Relaxed structures: I-42d ZnSiAs2(100) on Cmcm InPO4(011)

1 cell of ZnSiAs2(100) on 1 of InPO4(011), with [010] along [100]; the film is strained by −4.2% and −4.7% in the plane and +4.0% along its normal. The learned potential PET-MAD placed the film on the substrate, for up to three pairs of terminations. DFT then relaxed up to 6 Å on each side of the interface, with the rest of the substrate held and the rest of the film rigid, and the same atoms of each slab alone.

The interface (32 As, 14 In, 56 O, 14 P, 16 Si and 16 Zn atoms), relaxed in r2SCAN+rVV10:
148
Lattice="5.3292 0 0 0 10.4464 0 0 0 56" pbc="T T F"
O 5.328 4.18 7.182
O 1.257 1.244 7.342
O 4.07 1.232 7.338
O 0.009 9.505 7.403
P 0.001 0.572 7.889
In 2.669 2.312 8.398
P 0.001 4.443 8.626
In 0.004 7.877 8.566
O 5.325 5.956 9.054
O 1.295 3.84 9.349
O 5.327 0.655 9.421
O 4.036 3.837 9.351
O 2.662 6.526 10.016
O 1.402 8.657 9.961
O 3.932 8.653 9.962
O 2.663 1.143 10.124
P 2.665 7.945 10.542
In 2.667 4.654 10.919
In 0.001 9.955 11.1
P 2.664 1.433 11.599
O 2.662 2.891 12
O 2.664 8.177 12.028
O 1.401 0.749 12.221
O 3.929 0.75 12.219
O 1.279 5.571 12.466
O 4.051 5.573 12.465
O 5.327 3.448 12.61
O 0 8.592 12.68
P 0 4.889 13.079
In 0 1.637 13.626
In 2.665 6.86 13.626
P 0 8.831 14.173
O 0 5.129 14.571
O 0 10.268 14.643
O 1.273 8.14 14.763
O 4.056 8.14 14.763
O 1.392 2.559 15.068
O 3.937 2.559 15.068
O 2.665 0.432 15.188
O 2.665 5.571 15.26
P 2.665 1.868 15.658
In 0 3.839 16.205
In 2.665 9.063 16.205
P 2.665 5.811 16.752
O 2.665 2.108 17.151
O 2.665 7.247 17.222
O 1.392 5.119 17.342
O 3.937 5.119 17.342
O 1.273 9.985 17.647
O 4.056 9.985 17.647
O 0 2.55 17.839
O 0 7.858 17.767
P 0 9.294 18.238
In 2.665 0.819 18.785
In 0 6.042 18.785
P 0 2.79 19.331
O 0.018 9.508 19.737
O 0.002 4.23 19.803
O 1.277 2.099 19.927
O 4.05 2.107 19.928
O 1.379 6.957 20.195
O 3.931 6.955 20.214
O 2.662 4.827 20.411
O 2.724 9.971 20.396
P 2.65 6.285 20.809
In 2.66 2.998 21.404
In 5.317 8.197 21.387
P 2.704 10.18 21.893
O 2.615 6.611 22.29
O 2.661 1.169 22.395
O 1.415 9.461 22.431
O 3.979 9.509 22.503
O 0.034 1.885 22.9
O 1.289 3.99 22.857
O 4.018 3.96 22.89
O 5.24 6.82 23.005
P 0.005 3.292 23.462
In 0.156 0.019 23.926
In 2.631 5.325 23.898
P 5.232 7 24.516
O 0.005 3.483 24.956
O 5.286 8.446 24.953
O 1.071 6.134 25.111
O 3.915 6.411 25.162
As 2.212 9.743 25.692
As 4.014 0.942 25.954
Zn 0.922 4.456 26.551
Zn 3.16 7.707 26.802
Si 2.838 2.843 26.998
Si 0.568 0.017 27.261
As 4.55 3.855 28.248
As 1.849 6.308 28.315
As 4.62 8.898 28.378
As 1.864 1.391 28.566
Si 3.308 5.178 29.727
Si 0.64 7.668 29.8
Zn 3.278 10.328 29.797
Zn 0.455 2.672 29.961
As 4.596 6.432 31.174
As 2.031 3.912 31.261
As 1.876 9.035 31.251
As 4.56 1.2 31.367
Si 3.256 2.536 32.716
Zn 0.592 5.156 32.715
Zn 3.256 7.734 32.717
Si 0.591 10.352 32.716
As 1.922 1.222 34.079
As 4.537 3.834 34.169
As 4.639 9.056 34.17
As 1.924 6.445 34.258
Zn 0.591 2.511 35.624
Si 3.255 5.129 35.624
Si 0.592 7.759 35.624
Zn 3.256 10.379 35.623
As 4.587 6.446 36.987
As 1.975 3.833 37.078
As 1.872 9.057 37.077
As 4.589 1.221 37.166
Si 3.256 2.536 38.532
Zn 0.592 5.156 38.531
Zn 3.256 7.734 38.532
Si 0.591 10.352 38.532
As 1.922 1.222 39.895
As 4.537 3.834 39.985
As 4.639 9.056 39.986
As 1.924 6.445 40.074
Zn 0.591 2.511 41.441
Si 3.255 5.129 41.44
Si 0.592 7.759 41.44
Zn 3.256 10.379 41.439
As 4.587 6.446 42.803
As 1.975 3.833 42.894
As 1.872 9.057 42.893
As 4.589 1.221 42.982
Zn 3.334 7.787 44.283
Si 3.244 2.499 44.357
Zn 0.534 5.089 44.359
Si 0.551 10.365 44.385
As 2.034 6.424 45.672
As 1.933 1.179 45.796
As 4.439 3.807 45.853
As 4.688 8.998 45.866
Zn 2.635 9.568 46.991
Zn 0.922 2.962 47.104
Si 0.959 7.83 47.146
Si 3.298 5.307 47.273
As 5.125 6.308 48.646
As 1.622 4.509 48.805

The strained slab of I-42d ZnSiAs2(100) alone (32 As, 16 Si and 16 Zn atoms), relaxed in r2SCAN+rVV10:
64
Lattice="5.3292 0 0 0 10.4464 0 0 0 38.4" pbc="T T F"
As 2.222 9.76 7.485
As 4.04 1.075 7.667
Si 0.545 0.08 9.039
Si 2.896 2.616 9.157
Zn 2.878 8.204 9.185
Zn 1.214 4.318 9.289
As 4.501 3.768 10.429
As 4.726 9.007 10.419
As 1.905 6.389 10.458
As 1.791 1.221 10.63
Si 3.32 5.162 11.873
Si 0.6 7.703 11.909
Zn 3.286 10.294 11.889
Zn 0.492 2.569 12.061
As 4.593 6.442 13.293
As 2.006 3.883 13.369
As 1.877 9.017 13.371
As 4.537 1.176 13.487
Si 3.244 2.521 14.833
Zn 0.579 5.141 14.832
Zn 3.244 7.72 14.833
Si 0.578 10.338 14.833
As 1.91 1.208 16.196
As 4.525 3.82 16.286
As 4.627 9.041 16.287
As 1.912 6.43 16.375
Zn 0.579 2.496 17.741
Si 3.243 5.115 17.741
Si 0.58 7.744 17.741
Zn 3.244 10.364 17.74
As 4.575 6.431 19.104
As 1.963 3.818 19.195
As 1.86 9.043 19.194
As 4.577 1.207 19.283
Si 3.244 2.521 20.649
Zn 0.579 5.141 20.648
Zn 3.244 7.72 20.649
Si 0.578 10.338 20.649
As 1.91 1.208 22.012
As 4.525 3.82 22.102
As 4.627 9.041 22.103
As 1.912 6.43 22.191
Zn 0.579 2.496 23.557
Si 3.243 5.115 23.557
Si 0.58 7.744 23.557
Zn 3.244 10.364 23.556
As 4.575 6.431 24.92
As 1.963 3.818 25.011
As 1.86 9.043 25.01
As 4.577 1.207 25.099
Zn 3.321 7.773 26.4
Si 3.232 2.484 26.474
Zn 0.522 5.075 26.476
Si 0.539 10.35 26.502
As 2.022 6.41 27.789
As 1.921 1.165 27.912
As 4.426 3.793 27.97
As 4.675 8.983 27.983
Zn 2.623 9.553 29.108
Zn 0.91 2.948 29.221
Si 0.947 7.816 29.263
Si 3.286 5.293 29.39
As 5.113 6.293 30.763
As 1.61 4.495 30.922
